Relaxed structures: Fd-3m Bi2Ru2O7(111) on Fm-3m NiSi2(111)

1 cell of Bi2Ru2O7(111) on 4 of NiSi2(111), with [1-10] along [10-1]; the film is strained by +4.7% and +4.7% in the plane and −2.4% along its normal. The learned potential PET-MAD placed the film on the substrate, for up to three pairs of terminations. DFT then relaxed up to 6 Å on each side of the interface, with the rest of the substrate held and the rest of the film rigid, and the same atoms of each slab alone.

The interface (8 Bi, 16 Ni, 28 O, 8 Ru and 32 Si atoms), relaxed in r2SCAN+rVV10:
92
Lattice="7.6007 0 0 -3.8004 6.5824 0 0 0 35.84" pbc="T T F"
Si -0.003 2.198 6.745
Si 3.797 2.198 6.745
Si -1.903 5.489 6.745
Si 1.897 5.489 6.745
Ni 3.797 0.004 7.506
Ni 7.597 0.004 7.506
Ni 1.897 3.296 7.506
Ni 5.697 3.296 7.506
Si 1.897 1.102 8.226
Si 5.697 1.102 8.226
Si -0.003 4.393 8.226
Si 3.797 4.393 8.226
Si 3.798 0.001 9.793
Si 7.598 0.001 9.793
Si 1.898 3.292 9.793
Si 5.698 3.292 9.793
Ni 1.897 1.099 10.59
Ni 5.698 1.099 10.59
Ni -0.003 4.39 10.59
Ni 3.798 4.39 10.59
Si -0.002 2.196 11.34
Si 3.798 2.196 11.34
Si -1.902 5.487 11.34
Si 1.898 5.487 11.34
Si 1.919 1.088 12.92
Si 5.718 1.085 12.921
Si 0.021 4.383 12.921
Si 3.813 4.383 12.923
Ni 0.025 2.183 13.64
Ni 3.811 2.179 13.64
Ni -1.882 5.487 13.64
Ni 1.914 5.48 13.637
Si -1.886 3.285 14.354
Si 1.919 3.292 14.452
Si -3.789 6.57 14.452
Si 0.023 6.57 14.473
Si 0.059 2.167 16.078
Si 3.838 2.169 16.08
Si -1.856 5.468 16.083
Si 1.94 5.466 16.097
Ni -1.85 3.265 16.543
Ni 1.945 3.278 16.687
Ni -3.759 6.556 16.688
Ni 0.04 6.563 16.724
Si 5.754 1.129 17.503
Si -0.006 4.336 17.525
Si 3.888 4.336 17.521
Si 1.923 1.089 17.552
O 5.727 1.363 19.147
O 4.128 4.213 19.15
O 1.899 1.119 19.23
O -0.207 4.195 19.16
Ru -1.851 3.257 20.15
Bi 3.927 0.177 20.175
Bi 1.78 3.25 20.357
Bi -3.642 6.431 20.354
O 1.906 5.514 20.872
O 4.238 2.334 21.067
O -0.272 2.387 21.057
O -1.913 5.011 21.063
O 0.435 0.161 22.531
O 3.536 0.151 22.539
O 1.951 2.814 22.531
Ru 0.034 2.17 23.025
Ru 3.902 2.186 23.03
Ru -1.833 5.358 23
Bi 1.683 5.644 23.108
O -0.334 4.123 23.342
O 5.75 1.483 23.387
O 4.336 4.067 23.457
O 0.555 1.893 24.823
O 3.498 1.879 24.919
O -1.929 5.853 24.909
O 1.91 5.558 25.474
Ru 1.933 1.063 25.849
Bi 3.995 4.561 25.779
Bi 5.547 1.106 26.086
Bi 0.176 4.283 26.138
O 0.383 0.11 26.786
O 3.538 0.165 26.798
O 1.874 2.84 26.822
O -1.939 3.444 26.996
O 5.73 0.554 28.312
O 0.457 4.582 28.356
O 3.468 4.565 28.619
Ru 3.818 0.013 28.697
Ru 0.057 0.082 28.672
Ru 1.945 3.057 28.726
O -1.877 5.912 29.039
O 0.612 1.804 29.105
O 3.403 1.859 29.081
Bi 5.431 3.756 29.058

The strained slab of Fd-3m Bi2Ru2O7(111) alone (8 Bi, 28 O and 8 Ru atoms), relaxed in r2SCAN+rVV10:
44
Lattice="7.6007 0 0 -3.8004 6.5824 0 0 0 24" pbc="T T F"
O 4.502 3.981 6.877
O 5.789 1.506 7.266
O -0.316 3.966 7.256
O 1.839 1.305 7.626
Bi 3.927 0.423 8.037
Ru 5.647 3.331 7.992
Bi -0.012 0.243 8.229
Bi 1.568 3.323 8.238
O 1.796 5.795 8.905
O -0.288 2.306 9.113
O 4.261 2.382 9.1
O -1.946 4.774 9.197
O 0.363 0.17 10.501
O 3.443 0.188 10.502
O 1.886 2.802 10.55
Ru 3.802 2.191 11.02
Ru -1.902 5.357 10.97
Bi 1.643 5.734 11.015
Ru 0.013 2.168 11.053
O 5.681 1.491 11.415
O -0.388 4.105 11.388
O 4.264 4.076 11.491
O 0.503 1.896 12.815
O 3.447 1.883 12.91
O -1.981 5.856 12.9
O 1.858 5.561 13.466
Ru 1.881 1.067 13.841
Bi 3.943 4.564 13.771
Bi 5.495 1.109 14.078
Bi 0.124 4.287 14.13
O 0.332 0.113 14.777
O 3.487 0.168 14.789
O 1.822 2.844 14.813
O 5.61 3.447 14.988
O 5.679 0.557 16.304
O 0.405 4.585 16.347
O 3.417 4.568 16.61
Ru 3.766 0.017 16.689
Ru 0.005 0.086 16.664
Ru 1.893 3.06 16.718
O -1.929 5.915 17.03
O 0.56 1.808 17.097
O 3.351 1.862 17.073
Bi 5.379 3.759 17.05

The interface (8 Bi, 16 Ni, 28 O, 8 Ru and 32 Si atoms), relaxed in r2SCAN+rVV10:
92
Lattice="7.6007 0 0 -3.8004 6.5824 0 0 0 35.84" pbc="T T F"
Si -0.003 2.198 6.689
Si 3.797 2.198 6.689
Si -1.903 5.489 6.689
Si 1.897 5.489 6.689
Ni 3.797 0.004 7.449
Ni 7.597 0.004 7.449
Ni 1.897 3.296 7.449
Ni 5.697 3.296 7.449
Si 1.897 1.102 8.17
Si 5.697 1.102 8.17
Si -0.003 4.393 8.17
Si 3.797 4.393 8.17
Si 3.798 0.001 9.737
Si 7.598 0.001 9.737
Si 1.898 3.292 9.737
Si 5.698 3.292 9.737
Ni 1.897 1.099 10.534
Ni 5.698 1.099 10.534
Ni -0.003 4.39 10.534
Ni 3.798 4.39 10.534
Si -0.002 2.196 11.283
Si 3.798 2.196 11.283
Si -1.902 5.487 11.283
Si 1.898 5.487 11.283
Si 1.905 1.096 12.853
Si 5.706 1.094 12.852
Si 0.006 4.388 12.852
Si 3.804 4.387 12.854
Ni -0.003 2.197 13.589
Ni 3.811 2.197 13.591
Ni -1.897 5.477 13.591
Ni 1.903 5.485 13.635
Si 0.021 0.012 14.412
Si 3.784 0.011 14.417
Si -1.896 3.29 14.431
Si 1.903 3.269 14.409
Si 0.027 2.182 15.976
Si 3.809 2.182 15.977
Si -1.888 5.488 15.977
Si 1.908 5.484 15.987
Ni 0.044 0.015 16.669
Ni 3.772 0.016 16.679
Ni 1.917 3.249 16.664
Ni -1.884 3.284 16.702
Si 5.716 1.016 17.426
Si 0.081 4.418 17.418
Si 3.745 4.422 17.401
Si 1.904 1.094 17.843
O 5.724 0.765 19.069
O 0.306 4.528 19.062
O 3.558 4.532 19.056
Ru 0.137 0.047 19.397
Ru 3.715 0.047 19.4
Ru 1.936 3.141 19.384
Bi 5.681 3.32 19.528
O 0.386 1.978 19.906
O 3.485 1.978 19.87
O -1.879 5.857 19.875
O 1.886 3.673 21.318
O 3.485 6.311 21.313
O 0.422 6.378 21.293
O 5.637 3.334 21.76
Bi 0.204 2.46 22.271
Ru 1.911 5.487 22.251
Bi 3.946 1.913 22.388
Bi -2.179 5.498 22.421
O 1.87 1.176 22.982
O 5.647 0.546 23.286
O 0.475 4.587 23.299
O 3.464 4.687 23.317
O 4.21 2.355 24.672
O -1.868 4.911 24.671
O -0.319 2.353 24.792
Ru 5.689 0.958 25.17
Ru 3.872 4.314 25.202
Ru 0.029 4.423 25.207
Bi 1.661 1.466 25.313
O 1.911 3.687 25.577
O 0.563 6.234 25.587
O 3.43 6.323 25.75
O 4.342 4.023 26.962
O 5.694 1.435 27.11
O -0.405 4.081 27.162
O 1.415 1.542 27.505
Bi 3.878 0.449 27.997
Bi 7.287 0.157 28.081
Ru 5.534 3.399 28.235
Bi 1.167 3.434 28.52
O 1.566 5.796 28.799
O 4.189 2.312 29.034
O -0.629 2.398 29.163
O -2.074 4.876 29.183

The strained slab of Fd-3m Bi2Ru2O7(111) alone (8 Bi, 28 O and 8 Ru atoms), relaxed in r2SCAN+rVV10:
44
Lattice="7.6007 0 0 -3.8004 6.5824 0 0 0 24" pbc="T T F"
O 5.8 0.447 7.027
O 0.612 4.638 7.006
O 3.441 4.618 7.018
Bi 5.352 3.593 7.105
Ru 0.218 6.481 7.327
Ru 1.931 3.334 7.425
Ru 3.781 6.572 7.41
O 3.508 2.027 7.536
O -1.876 5.857 7.464
O 0.556 1.894 7.815
O -1.902 3.374 9.171
O 0.411 6.364 9.203
O 1.89 3.674 9.277
O 3.463 6.408 9.256
Bi 0.072 2.161 9.998
Bi 3.884 2.17 10.249
Ru 1.93 5.5 10.162
Bi -1.775 5.447 10.32
O 1.919 1.149 10.76
O 5.65 0.654 11.104
O 0.342 4.683 11.127
O 3.491 4.59 11.162
O 4.215 2.372 12.511
O -1.863 4.928 12.51
O -0.313 2.37 12.631
Ru 5.695 0.976 13.009
Ru 3.878 4.332 13.042
Ru 0.035 4.441 13.046
Bi 1.666 1.483 13.152
O 1.916 3.705 13.416
O 0.569 6.252 13.426
O 3.436 6.341 13.589
O 4.348 4.04 14.802
O 5.7 1.452 14.95
O -0.4 4.099 15.001
O 1.42 1.56 15.344
Bi 3.884 0.466 15.836
Bi 7.293 0.175 15.921
Ru 5.539 3.417 16.074
Bi 1.173 3.451 16.359
O 1.572 5.814 16.639
O 4.194 2.33 16.873
O -0.623 2.416 17.002
O -2.068 4.894 17.022
